Relaxed structures from a DFT study of Al substituting for Co at the Σ3 (112)[1-10] symmetric tilt grain boundary in fluorite CoSi2

They can include metastable forms and reference structures, such as a clean host or a free molecule. Learned potentials proposed many of the starting structures, and made any amorphous part.

A slab (1 Al, 65 Co and 132 Si atoms), relaxed in r2SCAN with the first 27 atoms held:
198
Lattice="11.276 0 0 0 9.2068 0 0 0 36.63" pbc="T T F"
Si 0.942 2.056 15.955
Si 4.701 2.056 15.955
Si 8.459 2.056 15.955
Co 0.942 4.343 16.138
Co 4.701 4.343 16.138
Co 8.459 4.343 16.138
Si 0.942 6.712 16.061
Si 4.701 6.712 16.061
Si 8.459 6.712 16.061
Si 2.821 5.323 17.182
Si 6.58 5.323 17.182
Si 10.339 5.323 17.182
Co 2.821 7.716 17.198
Co 6.58 7.716 17.198
Co 10.339 7.716 17.198
Si 2.821 0.9 17.333
Si 6.58 0.9 17.333
Si 10.339 0.9 17.333
Si 0.942 2.677 18.299
Si 4.701 2.677 18.299
Si 8.459 2.677 18.299
Co 0.942 4.953 18.475
Co 4.701 4.953 18.475
Co 8.459 4.953 18.475
Si 0.942 7.269 18.515
Si 4.701 7.269 18.515
Si 8.459 7.269 18.515
Al 2.836 3.164 6.39
Co 6.544 4.082 6.5
Co 10.385 4.083 6.5
Si 2.827 6.519 6.526
Si 6.599 6.318 6.567
Si 10.329 6.319 6.569
Si 1.016 4.865 7.377
Si 4.64 4.869 7.378
Si 8.464 4.872 7.411
Co 0.949 7.199 7.389
Co 4.704 7.202 7.389
Co 8.464 7.209 7.428
Si 0.933 0.291 7.467
Si 4.717 0.294 7.467
Si 8.461 0.295 7.496
Co 2.826 1.246 8.337
Co 6.573 1.169 8.433
Co 10.354 1.168 8.431
Si 2.826 8.117 8.472
Si 6.582 8.06 8.465
Si 10.346 8.059 8.465
Si 6.584 3.434 8.6
Si 10.335 3.433 8.599
Si 2.821 3.453 8.801
Si 0.935 1.922 9.576
Si 4.715 1.923 9.577
Si 8.463 1.916 9.57
Co 8.461 4.224 9.644
Co 0.94 4.254 9.646
Co 4.705 4.255 9.644
Si 0.943 6.545 9.579
Si 4.705 6.547 9.579
Si 8.461 6.52 9.591
Si 6.582 0.429 10.625
Si 10.341 0.429 10.625
Si 2.824 0.457 10.601
Co 6.58 7.327 10.646
Co 10.344 7.326 10.646
Co 2.824 7.365 10.64
Si 6.588 5.023 10.682
Si 10.336 5.022 10.683
Si 2.824 5.066 10.721
Co 0.948 1.186 11.745
Co 4.699 1.187 11.746
Si 0.94 8.103 11.72
Si 4.708 8.103 11.72
Si 8.462 8.093 11.716
Co 8.462 1.176 11.754
Si 0.939 3.485 11.8
Si 4.702 3.486 11.798
Si 8.459 3.47 11.799
Si 2.821 6.567 12.817
Si 6.58 6.552 12.818
Si 10.337 6.551 12.818
Si 2.823 1.948 12.857
Si 6.582 1.942 12.851
Si 10.34 1.942 12.851
Co 6.58 4.245 12.867
Co 10.338 4.245 12.868
Co 2.822 4.251 12.87
Si 0.943 0.439 13.904
Si 4.7 0.439 13.904
Si 8.459 0.435 13.908
Si 0.942 5.039 13.93
Si 4.702 5.039 13.93
Si 8.46 5.036 13.929
Co 0.94 7.332 13.89
Co 4.703 7.332 13.89
Co 8.459 7.331 13.89
Si 2.822 8.111 14.908
Si 6.582 8.111 14.91
Si 10.339 8.111 14.91
Si 2.821 3.577 15.028
Si 6.58 3.576 15.027
Si 10.338 3.575 15.028
Co 2.821 1.183 15.097
Co 6.58 1.184 15.092
Co 10.339 1.184 15.093
Co 2.821 1.869 19.336
Co 6.58 1.869 19.336
Co 10.339 1.869 19.336
Si 2.821 8.741 19.43
Si 6.58 8.741 19.431
Si 10.339 8.741 19.431
Si 2.821 4.193 19.541
Si 6.58 4.192 19.542
Si 10.338 4.192 19.542
Si 0.942 1.147 20.529
Si 4.7 1.147 20.529
Si 8.459 1.147 20.529
Si 0.942 5.734 20.593
Si 4.701 5.734 20.593
Si 8.459 5.734 20.593
Co 0.942 8.07 20.587
Co 4.7 8.07 20.587
Co 8.459 8.07 20.586
Si 2.822 2.645 21.592
Si 6.581 2.646 21.592
Si 10.339 2.645 21.592
Co 2.821 4.964 21.675
Co 6.579 4.964 21.676
Co 10.338 4.964 21.675
Si 2.821 7.269 21.682
Si 6.579 7.269 21.681
Si 10.338 7.269 21.681
Co 0.942 1.901 22.687
Co 4.701 1.901 22.688
Co 8.459 1.901 22.688
Si 0.941 4.194 22.745
Si 4.699 4.194 22.745
Si 8.458 4.194 22.745
Si 0.942 8.81 22.756
Si 4.701 8.81 22.756
Si 8.46 8.81 22.756
Si 2.82 1.143 23.799
Si 6.579 1.143 23.799
Si 10.337 1.143 23.799
Si 2.823 5.734 23.841
Si 6.582 5.734 23.842
Si 10.341 5.734 23.841
Co 2.821 8.044 23.846
Co 6.58 8.044 23.846
Co 10.338 8.044 23.846
Si 0.944 2.657 24.879
Si 4.702 2.657 24.879
Si 8.461 2.657 24.879
Co 0.944 4.952 24.911
Co 4.703 4.952 24.911
Co 8.462 4.952 24.911
Si 0.941 7.253 24.913
Si 4.7 7.253 24.913
Si 8.459 7.253 24.913
Co 2.823 1.888 25.983
Co 6.581 1.888 25.983
Co 10.34 1.888 25.983
Si 2.823 4.197 26.006
Si 6.582 4.197 26.006
Si 10.34 4.197 26.006
Si 2.821 8.791 26.012
Si 6.58 8.791 26.012
Si 10.338 8.791 26.011
Si 0.942 1.138 27.055
Si 4.701 1.138 27.055
Si 8.46 1.138 27.055
Si 0.946 5.715 27.058
Si 4.704 5.715 27.058
Si 8.463 5.715 27.058
Co 0.94 8.016 27.098
Co 4.699 8.016 27.098
Co 8.457 8.016 27.099
Si 2.825 2.679 28.141
Si 6.584 2.68 28.141
Si 10.342 2.68 28.141
Co 2.825 4.986 28.183
Co 6.584 4.986 28.183
Co 10.342 4.986 28.183
Si 2.818 7.228 28.188
Si 6.577 7.228 28.188
Si 10.336 7.228 28.188
Si 0.945 4.137 29.139
Si 4.704 4.137 29.139
Si 8.463 4.138 29.139
Si 0.949 8.85 29.145
Si 4.708 8.85 29.145
Si 8.466 8.85 29.145
Co 0.947 1.87 29.245
Co 4.705 1.87 29.245
Co 8.464 1.87 29.245
Si 2.827 1.105 30.135
Si 6.586 1.105 30.135
Si 10.344 1.105 30.135

A slab (66 Co and 132 Si atoms), relaxed in r2SCAN with the first 27 atoms held:
198
Lattice="11.276 0 0 0 9.2068 0 0 0 36.63" pbc="T T F"
Si 0.942 2.056 15.955
Si 4.701 2.056 15.955
Si 8.459 2.056 15.955
Co 0.942 4.343 16.138
Co 4.701 4.343 16.138
Co 8.459 4.343 16.138
Si 0.942 6.712 16.061
Si 4.701 6.712 16.061
Si 8.459 6.712 16.061
Si 2.821 5.323 17.182
Si 6.58 5.323 17.182
Si 10.339 5.323 17.182
Co 2.821 7.716 17.198
Co 6.58 7.716 17.198
Co 10.339 7.716 17.198
Si 2.821 0.9 17.333
Si 6.58 0.9 17.333
Si 10.339 0.9 17.333
Si 0.942 2.677 18.299
Si 4.701 2.677 18.299
Si 8.459 2.677 18.299
Co 0.942 4.953 18.475
Co 4.701 4.953 18.475
Co 8.459 4.953 18.475
Si 0.942 7.269 18.515
Si 4.701 7.269 18.515
Si 8.459 7.269 18.515
Co 6.559 4.207 6.483
Co 10.358 4.158 6.497
Si 6.615 6.449 6.548
Si 10.3 6.391 6.527
Si 2.872 6.531 6.525
Co 0.954 7.253 7.322
Si 0.95 0.349 7.352
Si 0.966 4.986 7.376
Si 4.707 5.022 7.43
Si 8.46 4.977 7.426
Co 4.719 7.304 7.415
Co 8.478 7.296 7.443
Si 4.706 0.364 7.539
Si 8.46 0.356 7.549
Co 0.947 2.695 7.567
Si 2.888 3.46 8.442
Co 2.796 1.202 8.456
Co 6.582 1.215 8.477
Co 10.367 1.209 8.453
Si 2.809 8.115 8.48
Si 6.589 8.112 8.495
Si 10.379 8.11 8.459
Si 6.589 3.462 8.572
Si 10.274 3.47 8.584
Si 0.949 6.534 9.535
Si 4.688 1.934 9.594
Si 8.47 1.934 9.599
Co 0.968 4.226 9.566
Co 4.669 4.249 9.579
Co 8.451 4.256 9.638
Si 8.466 6.547 9.586
Si 4.699 6.554 9.574
Si 0.949 1.918 9.701
Si 2.831 0.427 10.642
Si 6.582 0.433 10.647
Si 10.335 0.423 10.635
Co 2.811 7.324 10.636
Co 6.577 7.322 10.649
Co 10.365 7.322 10.623
Si 2.804 5.02 10.673
Si 6.554 5.019 10.669
Si 10.37 5.018 10.665
Si 0.948 8.09 11.728
Si 4.695 8.097 11.719
Si 8.471 8.091 11.71
Co 0.944 1.169 11.79
Co 4.701 1.182 11.767
Co 8.468 1.178 11.768
Si 0.948 3.493 11.765
Si 4.698 3.483 11.757
Si 8.457 3.474 11.786
Co 10.345 4.243 12.849
Si 2.821 6.549 12.807
Si 6.58 6.546 12.815
Si 10.338 6.549 12.802
Si 2.825 1.944 12.868
Si 6.582 1.942 12.858
Si 10.341 1.943 12.87
Co 2.824 4.243 12.854
Co 6.574 4.242 12.851
Si 0.942 0.425 13.93
Si 4.701 0.432 13.914
Si 8.46 0.429 13.915
Si 0.946 5.032 13.924
Si 4.699 5.033 13.923
Si 8.461 5.03 13.92
Co 0.941 7.32 13.889
Co 4.701 7.325 13.886
Co 8.461 7.323 13.883
Si 2.822 8.103 14.908
Si 6.582 8.106 14.908
Si 10.338 8.103 14.908
Si 2.822 3.573 15.022
Si 6.579 3.574 15.02
Si 10.338 3.574 15.021
Co 2.822 1.177 15.102
Co 6.581 1.179 15.097
Co 10.337 1.177 15.102
Co 2.821 1.868 19.336
Co 6.58 1.869 19.337
Co 10.339 1.869 19.336
Si 2.821 8.74 19.431
Si 6.58 8.74 19.43
Si 10.339 8.741 19.431
Si 2.821 4.192 19.542
Si 6.58 4.192 19.542
Si 10.338 4.192 19.542
Si 0.942 1.146 20.529
Si 4.7 1.146 20.529
Si 8.459 1.146 20.529
Si 0.942 5.733 20.593
Si 4.701 5.733 20.593
Si 8.459 5.733 20.593
Co 0.942 8.069 20.587
Co 4.7 8.069 20.587
Co 8.459 8.069 20.587
Si 2.822 2.644 21.592
Si 6.581 2.644 21.592
Si 10.339 2.644 21.592
Co 2.821 4.963 21.675
Co 6.58 4.963 21.676
Co 10.338 4.963 21.675
Si 2.821 7.268 21.681
Si 6.58 7.268 21.681
Si 10.338 7.268 21.681
Co 0.942 1.899 22.688
Co 4.701 1.899 22.688
Co 8.459 1.899 22.688
Si 0.941 4.192 22.744
Si 4.699 4.192 22.744
Si 8.458 4.192 22.744
Si 0.942 8.808 22.757
Si 4.701 8.808 22.756
Si 8.46 8.808 22.757
Si 2.82 1.142 23.799
Si 6.579 1.141 23.799
Si 10.337 1.141 23.799
Si 2.823 5.732 23.842
Si 6.582 5.732 23.842
Si 10.341 5.732 23.842
Co 2.821 8.043 23.846
Co 6.58 8.043 23.846
Co 10.338 8.043 23.846
Si 0.944 2.655 24.879
Si 4.702 2.655 24.879
Si 8.461 2.655 24.879
Co 0.944 4.949 24.91
Co 4.703 4.949 24.911
Co 8.462 4.949 24.911
Si 0.941 7.251 24.913
Si 4.7 7.251 24.913
Si 8.459 7.251 24.913
Co 2.823 1.885 25.983
Co 6.581 1.885 25.983
Co 10.34 1.885 25.983
Si 2.823 4.195 26.006
Si 6.582 4.195 26.006
Si 10.34 4.195 26.006
Si 2.821 8.789 26.012
Si 6.58 8.789 26.012
Si 10.339 8.789 26.012
Si 0.943 1.135 27.055
Si 4.701 1.135 27.055
Si 8.46 1.135 27.055
Si 0.946 5.712 27.058
Si 4.704 5.712 27.058
Si 8.463 5.712 27.058
Co 0.94 8.014 27.098
Co 4.699 8.014 27.099
Co 8.457 8.014 27.099
Si 2.825 2.677 28.141
Si 6.584 2.677 28.142
Si 10.343 2.677 28.142
Co 2.825 4.984 28.183
Co 6.584 4.984 28.183
Co 10.343 4.984 28.183
Si 2.819 7.225 28.188
Si 6.577 7.225 28.188
Si 10.336 7.225 28.188
Si 0.946 4.135 29.139
Si 4.704 4.135 29.139
Si 8.463 4.135 29.139
Si 0.949 8.847 29.145
Si 4.708 8.847 29.145
Si 8.467 8.847 29.145
Co 0.947 1.867 29.246
Co 4.706 1.867 29.246
Co 8.464 1.868 29.246
Si 2.827 1.102 30.135
Si 6.586 1.102 30.135
Si 10.344 1.102 30.135
